Relaxed structures from a DFT study of these cases:
- P on Si's site with added H near the interface of SiO2 on Si(001)
- P on Si's site near the interface of SiO2 on Si(001)

They can include metastable forms and reference structures, such as a clean host or a free molecule. Learned potentials proposed many of the starting structures, and made any amorphous part.

A periodic cell (H7O86PSi165, charge +2), relaxed in r2SCAN:
259
Lattice="12.1738 0 0 0 12.1738 0 -0.3008 0.1299 29.8115" pbc="T T T"
O 0.97 8.321 0.015
O 5.971 6.065 0.107
Si 9.363 11.248 0.097
O 3.81 1.389 0.231
Si 2.465 8.948 0.391
Si 2.256 0.93 0.526
O 10.403 10.069 0.475
Si 4.481 5.551 0.625
Si 11.728 7.671 0.626
Si 7.113 10.57 0.61
Si 5.295 1.922 0.687
Si 11.898 3.91 0.724
Si 7.464 6.617 0.654
Si 9.548 3.275 0.886
O 9.887 0.282 1.029
Si 2.316 10.983 1.69
Si 3.517 7.338 1.833
Si 6.11 0.073 1.924
Si 7.197 8.591 1.921
Si 10.894 9.428 1.922
Si 1.101 2.437 1.953
Si 8.405 4.961 2.03
Si 12.095 5.862 1.998
Si 4.816 3.736 2.074
Si 9.652 1.384 2.216
Si 4.167 11.559 3.143
Si 5.325 8.007 3.237
Si 0.504 10.413 3.158
Si 2.911 3.137 3.309
Si 1.759 6.639 3.257
Si 9.027 9.086 3.328
Si 7.793 0.682 3.435
Si 6.636 4.282 3.411
Si 10.233 5.548 3.388
Si 11.566 1.784 3.452
Si 3.535 1.215 4.569
Si 1.111 8.547 4.551
Si 4.74 9.799 4.632
Si 10.857 3.674 4.709
Si 2.347 4.91 4.729
Si 5.979 6.174 4.65
Si 8.428 10.954 4.679
Si 12.109 12.105 4.726
Si 7.191 2.474 4.795
Si 9.632 7.337 4.766
Si 1.761 0.606 6.018
Si 5.315 1.832 6.027
Si 4.183 5.524 6.04
Si 11.503 7.966 6.019
Si 2.916 9.155 5.973
Si 6.577 10.36 6.018
Si 9.04 3.07 6.093
Si 0.501 4.305 6.053
Si 7.783 6.73 6.07
Si 10.244 11.556 6.052
Si 9.648 1.226 7.416
Si 1.121 2.45 7.378
Si 4.754 3.672 7.391
Si 8.401 4.901 7.436
Si 12.076 6.133 7.402
Si 3.544 7.349 7.383
Si 7.176 8.55 7.426
Si 10.854 9.749 7.421
Si 2.337 10.961 7.385
Si 5.963 12.187 7.388
Si 7.796 0.629 8.743
Si 2.935 3.071 8.744
Si 11.473 1.863 8.76
Si 6.564 4.269 8.778
Si 10.247 5.52 8.763
Si 1.729 6.724 8.752
Si 5.355 7.927 8.783
Si 9.017 9.142 8.779
Si 0.505 10.391 8.751
Si 4.147 11.563 8.754
Si -0.102 0.043 10.117
Si 3.544 1.239 10.096
Si 7.209 2.452 10.121
Si 10.876 3.703 10.134
Si 2.348 4.895 10.115
Si 9.595 7.3 10.146
Si 1.096 8.549 10.089
Si 4.751 9.753 10.134
Si 8.399 10.985 10.113
Si 5.94 6.086 10.168
Si 11.442 7.954 11.449
Si 1.726 0.647 11.47
Si 5.375 1.825 11.454
Si 9.033 3.102 11.476
Si 0.562 4.279 11.5
Si 7.773 6.674 11.527
Si 2.902 9.133 11.46
Si 6.575 10.374 11.479
Si 10.226 11.631 11.454
Si 4.114 5.459 11.566
Si 9.646 1.294 12.823
Si -0.096 6.13 12.802
Si 7.119 8.523 12.819
Si 10.778 9.773 12.773
Si 2.304 10.966 12.781
Si 5.971 12.204 12.841
Si 1.157 2.453 12.894
Si 4.776 3.589 12.88
Si 8.405 4.858 12.929
Si 3.467 7.34 12.886
Si 8.939 9.188 14.128
Si 0.45 10.361 14.077
Si 4.126 11.519 14.145
Si 7.811 0.734 14.166
Si 11.465 1.898 14.211
Si 10.315 5.518 14.203
P 1.615 6.783 14.216
Si 5.31 7.945 14.238
Si 3.018 2.88 14.295
Si 6.544 4.214 14.314
H 3.781 5.444 14.438
Si 2.695 4.983 15.442
Si 9.689 7.407 15.445
Si 8.355 11.058 15.445
Si -0.13 12.169 15.443
Si 1.02 8.579 15.527
Si 10.944 3.724 15.619
Si 5.954 6.135 15.565
Si 4.766 9.779 15.596
Si 3.586 1.038 15.674
Si 7.154 2.378 15.751
Si 7.932 6.593 16.693
Si 10.259 11.427 16.745
Si 2.821 9.316 16.836
Si 6.45 10.923 16.808
Si 1.747 12.244 16.838
Si 8.906 3.551 16.907
Si 0.759 4.355 16.854
Si 11.23 8.444 16.88
Si 5.556 1.037 17.026
O 8.303 5.057 17.127
Si 4.32 5.573 17.149
O 10.739 9.943 17.251
O 2.207 10.748 17.319
O 0.528 5.793 17.57
H 10.005 0.121 17.924
H 4.715 4.318 17.853
O 1.197 3.337 18.043
O 7.837 7.608 17.961
O 1.272 0.751 18.233
O 3.036 8.391 18.175
O 6.929 10.164 18.189
O 9.242 3.093 18.436
O 11.392 7.814 18.368
Si 4.142 7.325 18.731
Si 11.789 6.32 18.814
O 10.468 5.407 18.878
Si 7.036 8.687 18.859
Si 1.629 2.11 19.021
O 5.521 8.138 18.982
Si 4.638 1.329 19.23
O 3.233 2.178 19.24
Si 9.697 4.169 19.582
O 4.351 11.998 19.8
O 5.656 2.125 20.198
O 0.454 6.309 20.168
O 3.722 6.771 20.212
O 7.837 8.822 20.244
O 0.797 2.087 20.4
O 8.434 4.745 20.376
O 10.749 3.449 20.528
H 2.156 11.019 20.614
O 6.082 5.748 20.788
O 8.044 1.47 21.047
O 10.638 0.89 21.114
O 8.773 11.147 21.121
Si 3.492 11.389 21.071
Si 11.558 2.232 21.183
H 2.437 7.973 21.156
Si 4.743 6.383 21.442
Si 6.606 2.038 21.509
Si 7.307 4.964 21.498
Si 9.158 0.45 21.633
Si 8.15 9.72 21.561
Si 0.552 6.938 21.66
O 4.232 10.095 21.697
O 1.689 8.076 21.753
O 11.313 7.612 22.041
O 6.801 3.539 22.076
O 3.408 0.373 22.2
O 5.133 7.721 22.24
O 6.752 9.878 22.345
O 4.045 5.264 22.362
O 9.215 9.034 22.538
O 5.92 1.102 22.649
O 0.827 5.673 22.63
Si 5.275 9.287 22.621
O 11.809 2.663 22.719
O 7.808 5.866 22.746
O 9.061 0.556 23.246
Si 4.39 1.152 23.216
O 3.945 2.698 23.172
O 9.979 4.567 23.2
Si 10.413 8.222 23.226
Si 3.907 4.237 23.608
Si 11.022 3.518 23.853
Si 8.969 5.652 23.856
O 9.762 7.031 24.12
Si 1.104 5.309 24.173
O 11.323 9.132 24.215
O 5.006 9.451 24.217
O 2.479 4.495 24.305
O 11.319 0.229 24.446
Si 9.875 0.937 24.581
O 4.282 0.462 24.685
O -0.073 4.339 24.732
O 5.07 4.511 24.707
O 10.131 2.522 24.756
O 1.169 6.674 25.02
O 1.729 11.998 24.951
O 4.815 7.058 25.141
O 8.377 5.11 25.251
Si 5.452 8.508 25.464
O 7.08 8.482 25.605
Si 0.247 12.153 25.587
Si 11.204 9.376 25.822
Si 3.115 12.281 25.753
O 9.078 0.443 25.877
Si 4.96 5.629 25.874
O 9.61 9.43 26.082
O -0.215 10.747 26.286
O 0.331 1.314 26.548
Si 1.134 7.379 26.469
O 2.278 8.525 26.506
O 11.879 8.135 26.636
Si 8.096 9.262 26.604
O 2.929 1.397 26.732
Si 7.754 5.072 26.731
O 3.333 11.011 26.728
O 3.69 5.26 26.785
O 6.292 5.757 26.771
O 7.473 10.745 26.81
O 4.838 8.973 26.896
O 7.459 3.55 27.176
Si 3.34 9.485 27.249
Si 8.29 12.094 27.163
Si 1.567 1.93 27.436
O 1.752 3.55 27.61
O 1.387 6.211 27.588
O 7.272 1.026 27.741
Si 2.475 5.008 27.803
O 8.748 5.861 27.75
O 8.195 8.473 28.016
Si 7.282 2.506 28.382
O 9.332 11.74 28.355
Si 8.746 7.143 28.769
O 3.023 9.392 28.846
O 1.272 1.221 28.874
H -0.16 4.279 29.132
O 5.89 2.601 29.233
H 6.013 10.483 29.188
O 8.551 2.78 29.345
O 3.143 5.151 29.283
O 10.271 7.402 29.326

A periodic cell (H7O86PSi165, charge +2), relaxed in r2SCAN:
259
Lattice="12.1738 0 0 0 12.1738 0 -0.3008 0.1299 29.8115" pbc="T T T"
O 0.973 8.319 0.012
O 5.975 6.064 0.106
Si 9.371 11.241 0.097
O 3.818 1.382 0.226
Si 2.469 8.945 0.39
Si 2.265 0.925 0.526
O 10.416 10.068 0.476
Si 4.484 5.548 0.624
Si 11.732 7.665 0.621
Si 7.122 10.562 0.613
Si 5.3 1.918 0.689
Si 11.907 3.907 0.724
Si 7.466 6.614 0.659
Si 9.557 3.274 0.885
O 9.894 0.283 1.018
Si 2.328 10.979 1.688
Si 3.524 7.336 1.83
Si 6.119 0.069 1.921
Si 1.113 2.433 1.949
Si 7.204 8.587 1.925
Si 10.904 9.422 1.921
Si 8.413 4.958 2.029
Si 12.104 5.86 1.995
Si 4.823 3.733 2.07
Si 9.665 1.381 2.211
Si 4.182 11.55 3.143
Si 5.331 8.003 3.238
Si 0.518 10.402 3.155
Si 2.922 3.13 3.308
Si 1.77 6.633 3.257
Si 9.039 9.08 3.327
Si 7.807 0.677 3.429
Si 11.581 1.774 3.445
Si 6.645 4.276 3.408
Si 10.243 5.543 3.384
Si 3.551 1.21 4.566
Si 5.99 6.17 4.646
Si 1.127 8.542 4.551
Si 4.758 9.796 4.638
Si 10.874 3.668 4.695
Si 2.361 4.904 4.726
Si 8.444 10.952 4.674
Si 12.124 12.097 4.72
Si 7.205 2.469 4.788
Si 9.647 7.332 4.763
Si 1.781 0.59 6.011
Si 5.335 1.819 6.023
Si 0.516 4.294 6.046
Si 4.2 5.514 6.039
Si 11.518 7.96 6.018
Si 2.934 9.146 5.977
Si 6.6 10.359 6.02
Si 10.263 11.542 6.045
Si 9.063 3.057 6.078
Si 7.796 6.726 6.063
Si 9.665 1.215 7.404
Si 1.133 2.436 7.364
Si 4.776 3.661 7.387
Si 8.427 4.891 7.413
Si 12.094 6.124 7.395
Si 3.566 7.339 7.385
Si 7.209 8.55 7.427
Si 10.874 9.743 7.423
Si 2.357 10.955 7.389
Si 5.983 12.184 7.396
Si 7.823 0.623 8.745
Si 11.493 1.83 8.742
Si 2.951 3.046 8.729
Si 1.748 6.709 8.746
Si 6.607 4.243 8.757
Si 10.265 5.51 8.754
Si 5.386 7.926 8.774
Si 9.048 9.133 8.791
Si 0.524 10.383 8.756
Si 4.166 11.554 8.762
Si 3.548 1.23 10.106
Si 7.238 2.447 10.134
Si 10.878 3.668 10.1
Si 2.364 4.871 10.101
Si 6.014 6.08 10.123
Si 1.115 8.535 10.087
Si 4.775 9.743 10.14
Si 8.425 10.986 10.119
Si -0.088 12.205 10.127
Si 9.643 7.287 10.159
Si 5.388 1.821 11.446
Si 1.734 0.62 11.492
Si 9.069 3.094 11.493
Si 0.57 4.195 11.452
Si 4.194 5.425 11.475
Si 7.817 6.671 11.532
Si 11.496 7.923 11.48
Si 2.913 9.12 11.458
Si 6.599 10.381 11.479
Si 10.247 11.615 11.473
Si -0.03 6.035 12.777
Si 3.575 7.296 12.799
Si 7.158 8.535 12.813
Si 10.796 9.752 12.791
Si 2.308 10.936 12.81
Si 5.975 12.208 12.839
Si 9.679 1.288 12.852
Si 1.168 2.432 12.918
Si 4.833 3.62 12.857
Si 8.479 4.875 12.949
P 1.885 6.347 13.976
Si 0.427 10.388 14.116
Si 7.803 0.756 14.159
Si 5.343 7.962 14.209
Si 8.958 9.196 14.152
Si 4.121 11.539 14.151
Si 11.477 1.899 14.276
Si 3.067 2.955 14.263
Si 6.597 4.222 14.3
Si 10.39 5.538 14.261
H 1.126 7.531 15.154
Si 8.321 11.079 15.432
Si 5.977 6.152 15.51
Si 9.735 7.446 15.501
Si -0.157 12.147 15.514
Si 3.587 1.097 15.643
Si 2.513 4.841 15.568
Si 4.719 9.775 15.585
Si 10.913 3.72 15.689
Si 7.136 2.381 15.768
Si 0.842 8.893 15.854
Si 7.941 6.593 16.682
Si 6.409 10.925 16.794
Si 10.148 11.512 16.805
Si 1.764 0.169 16.851
Si 8.866 3.547 16.927
Si 5.524 1.049 17.027
Si 0.653 4.415 16.951
Si 4.273 5.623 17.012
Si 2.807 9.456 16.95
O 8.262 5.058 17.141
Si 11.063 8.621 17.102
O 10.411 10.05 17.516
O 2.416 10.96 17.46
O 0.381 5.907 17.555
H 4.66 4.35 17.691
H 9.879 0.35 17.859
O 7.847 7.633 17.929
O 1.196 0.92 18.172
O 1.121 3.507 18.223
O 3.046 8.475 18.245
O 6.878 10.164 18.178
O 9.198 3.095 18.459
O 11.237 7.882 18.536
Si 4.121 7.332 18.696
Si 7.027 8.687 18.838
O 10.395 5.423 18.925
Si 11.69 6.37 18.859
O 5.532 8.08 18.954
Si 1.592 2.199 19.066
Si 4.607 1.362 19.235
O 3.205 2.22 19.239
Si 9.662 4.155 19.613
O 4.325 12.038 19.819
O 5.635 2.155 20.197
O 0.419 6.308 20.172
O 3.71 6.716 20.153
O 7.827 8.828 20.222
O 8.406 4.703 20.43
O 0.795 2.064 20.461
O 10.749 3.438 20.522
H 2.132 11.025 20.6
O 6.061 5.729 20.8
O 10.61 0.888 21.129
O 8.016 1.483 21.061
H 2.407 7.969 21.112
O 8.732 11.157 21.123
Si 3.462 11.402 21.072
Si 11.539 2.224 21.207
Si 4.705 6.362 21.416
Si 6.572 2.041 21.517
Si 7.271 4.949 21.534
Si 8.13 9.717 21.548
Si 9.126 0.455 21.643
Si 0.536 6.928 21.666
O 4.212 10.107 21.682
O 1.694 8.047 21.753
O 6.755 3.53 22.12
O 11.308 7.62 22.051
O 3.356 0.367 22.217
O 5.068 7.717 22.202
O 4 5.254 22.346
O 6.727 9.844 22.329
O 9.204 9.039 22.52
O 5.878 1.082 22.633
O 0.798 5.662 22.637
Si 5.242 9.275 22.6
O 11.773 2.662 22.742
O 7.771 5.866 22.771
Si 4.355 1.145 23.217
O 3.918 2.693 23.17
O 9.957 4.578 23.206
Si 10.396 8.232 23.224
O 9.034 0.557 23.256
Si 3.877 4.233 23.601
Si 10.99 3.524 23.87
Si 8.949 5.662 23.865
O 9.738 7.044 24.118
Si 1.079 5.305 24.181
O 11.303 9.144 24.215
O 4.984 9.437 24.198
O 2.453 4.487 24.307
O 11.299 0.244 24.454
Si 9.85 0.942 24.589
O 4.263 0.459 24.688
O -0.102 4.343 24.748
O 5.047 4.512 24.692
O 10.093 2.529 24.769
O 1.153 6.673 25.021
O 1.708 12.003 24.956
O 4.807 7.053 25.134
O 8.375 5.114 25.264
Si 5.439 8.507 25.451
O 7.066 8.485 25.598
Si 0.227 12.161 25.594
Si 11.188 9.381 25.824
Si 3.096 12.283 25.757
O 9.058 0.438 25.883
Si 4.947 5.624 25.866
O 9.594 9.431 26.084
O -0.235 10.754 26.29
Si 1.12 7.381 26.47
O 2.265 8.526 26.503
O 0.316 1.32 26.558
O 11.867 8.139 26.634
Si 8.081 9.258 26.605
O 2.916 1.401 26.731
Si 7.743 5.066 26.739
O 3.315 11.013 26.732
O 3.676 5.26 26.776
O 6.277 5.744 26.766
O 7.456 10.74 26.818
O 4.826 8.976 26.881
O 7.454 3.542 27.176
Si 3.33 9.485 27.245
Si 8.279 12.085 27.17
Si 1.557 1.933 27.442
O 1.742 3.553 27.616
O 1.378 6.214 27.59
O 7.268 1.019 27.759
Si 2.467 5.011 27.804
O 8.734 5.853 27.762
O 8.184 8.463 28.012
Si 7.284 2.503 28.389
O 9.331 11.726 28.351
Si 8.742 7.14 28.773
O 3.024 9.386 28.843
O 1.272 1.217 28.878
H -0.155 4.278 29.132
O 5.895 2.605 29.24
H 6.022 10.471 29.19
O 8.558 2.782 29.344
O 3.144 5.155 29.28
O 10.271 7.401 29.323

A periodic cell (H7O86PSi165, charge +2), relaxed in r2SCAN:
259
Lattice="12.1738 0 0 0 12.1738 0 -0.3008 0.1299 29.8115" pbc="T T T"
O 0.97 8.326 -0.001
O 5.971 6.071 0.098
Si 9.365 11.249 0.098
O 3.812 1.387 0.212
Si 2.464 8.948 0.398
Si 2.261 0.924 0.528
O 10.417 10.082 0.467
Si 4.483 5.552 0.63
Si 11.731 7.676 0.621
Si 7.118 10.566 0.614
Si 5.292 1.921 0.688
Si 11.909 3.909 0.717
Si 7.462 6.616 0.656
Si 9.562 3.28 0.878
O 9.886 0.293 1.017
Si 2.324 10.983 1.671
Si 3.521 7.341 1.818
Si 6.116 0.078 1.912
Si 1.115 2.435 1.937
Si 7.205 8.59 1.918
Si 10.908 9.431 1.911
Si 8.415 4.963 2.021
Si 12.104 5.866 1.972
Si 4.824 3.736 2.061
Si 9.663 1.394 2.208
Si 0.515 10.421 3.15
Si 4.176 11.561 3.134
Si 1.766 6.641 3.247
Si 5.329 8.012 3.229
Si 2.92 3.142 3.3
Si 9.039 9.097 3.318
Si 7.803 0.691 3.423
Si 11.582 1.787 3.439
Si 6.645 4.285 3.399
Si 10.247 5.557 3.371
Si 3.545 1.222 4.548
Si 1.124 8.552 4.526
Si 5.994 6.182 4.628
Si 4.755 9.806 4.617
Si 10.873 3.684 4.681
Si 2.365 4.918 4.708
Si 9.651 7.346 4.744
Si 8.442 10.966 4.658
Si 12.125 12.113 4.709
Si 7.203 2.483 4.778
Si 1.778 0.613 6.003
Si 5.328 1.834 6.009
Si 0.521 4.307 6.029
Si 4.202 5.531 6.023
Si 7.801 6.74 6.045
Si 11.521 7.976 6
Si 2.929 9.16 5.955
Si 6.596 10.372 6.002
Si 10.26 11.566 6.034
Si 9.061 3.079 6.067
Si 9.669 1.239 7.388
Si 1.138 2.458 7.353
Si 4.774 3.68 7.366
Si 8.424 4.91 7.403
Si -0.073 6.139 7.367
Si 3.566 7.357 7.359
Si 7.208 8.561 7.399
Si 10.875 9.76 7.399
Si 2.355 10.969 7.363
Si 5.982 12.195 7.37
Si 7.821 0.646 8.718
Si 11.493 1.871 8.737
Si 2.954 3.078 8.721
Si 6.591 4.277 8.747
Si 10.275 5.525 8.727
Si 1.751 6.73 8.725
Si 5.386 7.941 8.75
Si 0.524 10.405 8.735
Si 4.163 11.573 8.736
Si 9.047 9.149 8.761
Si -0.086 0.058 10.101
Si 3.558 1.249 10.077
Si 7.235 2.466 10.099
Si 10.893 3.711 10.104
Si 2.367 4.903 10.087
Si 5.981 6.104 10.123
Si 9.648 7.3 10.117
Si 1.113 8.555 10.063
Si 4.782 9.761 10.104
Si 8.432 11.004 10.082
Si 5.391 1.855 11.425
Si 11.484 7.947 11.448
Si 2.924 9.147 11.422
Si 6.604 10.405 11.441
Si 10.248 11.637 11.444
Si 1.733 0.673 11.458
Si 9.06 3.111 11.458
Si 0.581 4.282 11.47
Si 4.156 5.478 11.508
Si 7.828 6.669 11.48
Si 7.206 8.546 12.734
Si 2.317 10.971 12.742
Si 6.012 0.065 12.808
Si 9.677 1.306 12.812
Si 4.818 3.638 12.844
Si -0.049 6.112 12.805
Si 3.52 7.352 12.826
Si 10.807 9.773 12.759
Si 1.177 2.482 12.887
Si 8.45 4.873 12.911
Si 5.402 7.939 14.115
Si 8.969 9.203 14.122
Si 0.485 10.344 14.062
Si 4.109 11.626 14.09
Si 7.83 0.769 14.16
Si 11.487 1.911 14.209
Si 10.353 5.513 14.212
P 1.734 6.692 14.226
Si 3.045 3.023 14.263
Si 6.578 4.234 14.284
Si 5.045 9.896 15.34
Si 9.648 7.391 15.443
Si 8.404 11.095 15.432
Si -0.097 12.164 15.423
Si 5.952 6.162 15.508
Si 0.957 8.498 15.489
Si 2.463 4.904 15.58
Si 3.596 1.127 15.657
Si 10.897 3.705 15.654
Si 7.144 2.402 15.755
H 3.985 9.2 16.324
Si 7.894 6.585 16.699
Si 10.306 11.438 16.74
Si 1.773 0.115 16.806
Si 6.511 11.003 16.818
Si 8.866 3.554 16.916
Si 0.643 4.326 16.928
Si 11.168 8.41 16.892
Si 5.542 1.083 17.034
Si 4.239 5.625 17.007
Si 2.53 9.232 17.001
O 8.256 5.06 17.157
O 10.781 9.946 17.227
O 2.302 10.786 17.276
O 0.423 5.784 17.613
H 4.651 4.349 17.666
H 10.06 0.12 17.928
O 7.779 7.617 17.951
O 1.073 3.317 18.13
O 1.29 0.734 18.224
O 6.872 10.166 18.178
O 2.889 8.366 18.312
O 9.221 3.093 18.44
O 11.341 7.826 18.395
Si 4.073 7.284 18.726
Si 6.962 8.685 18.846
Si 11.717 6.329 18.866
O 5.433 8.143 18.908
O 10.381 5.443 18.959
Si 1.592 2.087 19.052
Si 4.605 1.347 19.244
O 3.202 2.201 19.234
Si 9.67 4.141 19.611
O 4.311 12.011 19.792
O 5.625 2.133 20.214
O 0.428 6.325 20.187
O 3.712 6.679 20.189
O 7.742 8.818 20.238
O 0.785 1.991 20.441
O 8.405 4.656 20.433
O 10.775 3.415 20.491
H 2.133 11.006 20.602
O 6.073 5.72 20.799
O 10.593 0.866 21.118
O 8.009 1.468 21.064
O 8.709 11.137 21.107
Si 3.464 11.386 21.069
Si 11.535 2.191 21.195
H 2.433 7.959 21.184
Si 4.724 6.341 21.445
Si 6.569 2.025 21.533
Si 7.278 4.929 21.539
Si 9.114 0.431 21.642
Si 8.102 9.706 21.558
Si 0.539 6.93 21.689
O 4.216 10.09 21.673
O 1.687 8.06 21.781
O 6.747 3.517 22.128
O 11.306 7.614 22.059
O 3.369 0.36 22.2
O 5.083 7.711 22.201
O 4.029 5.235 22.375
O 6.72 9.851 22.367
O 9.195 9.015 22.495
O 5.882 1.064 22.646
O 0.81 5.654 22.641
Si 5.235 9.269 22.617
O 11.771 2.647 22.721
O 7.778 5.851 22.767
Si 4.355 1.128 23.226
O 3.921 2.676 23.181
O 9.965 4.576 23.197
Si 10.387 8.227 23.227
O 9.03 0.518 23.253
Si 3.886 4.213 23.629
Si 10.989 3.508 23.855
Si 8.952 5.651 23.869
O 9.731 7.039 24.118
Si 1.081 5.29 24.189
O 11.286 9.15 24.211
O 4.953 9.425 24.206
O 2.455 4.474 24.314
O 11.298 0.238 24.449
Si 9.844 0.924 24.585
O 4.256 0.432 24.686
O 10.078 2.515 24.738
O -0.099 4.317 24.736
O 5.051 4.487 24.722
O 1.142 6.658 25.026
O 1.702 11.989 24.954
O 4.814 7.036 25.122
O 8.376 5.103 25.263
Si 5.429 8.494 25.456
O 7.056 8.492 25.587
Si 0.223 12.156 25.596
Si 11.176 9.379 25.825
Si 3.088 12.266 25.762
O 9.051 0.432 25.879
Si 4.95 5.618 25.881
O 9.582 9.43 26.077
O -0.245 10.75 26.289
Si 1.111 7.372 26.476
O 2.256 8.515 26.502
O 0.315 1.319 26.551
O 11.856 8.132 26.624
Si 8.069 9.259 26.604
O 2.912 1.39 26.725
Si 7.747 5.067 26.745
O 3.313 10.995 26.728
O 3.671 5.269 26.782
O 6.284 5.752 26.77
O 7.447 10.742 26.814
O 4.815 8.954 26.885
O 7.45 3.544 27.175
Si 8.269 12.088 27.172
Si 3.321 9.47 27.253
Si 1.556 1.927 27.444
O 1.748 3.547 27.607
O 1.367 6.204 27.591
O 7.259 1.026 27.748
Si 2.464 5.008 27.813
O 8.743 5.858 27.756
O 8.171 8.459 28.004
O 9.322 11.732 28.349
Si 7.278 2.506 28.391
Si 8.741 7.144 28.775
O 3.021 9.379 28.845
O 1.267 1.211 28.874
H -0.159 4.28 29.122
O 5.888 2.609 29.235
H 6.022 10.479 29.188
O 8.555 2.783 29.339
O 3.141 5.153 29.283
O 10.268 7.417 29.317
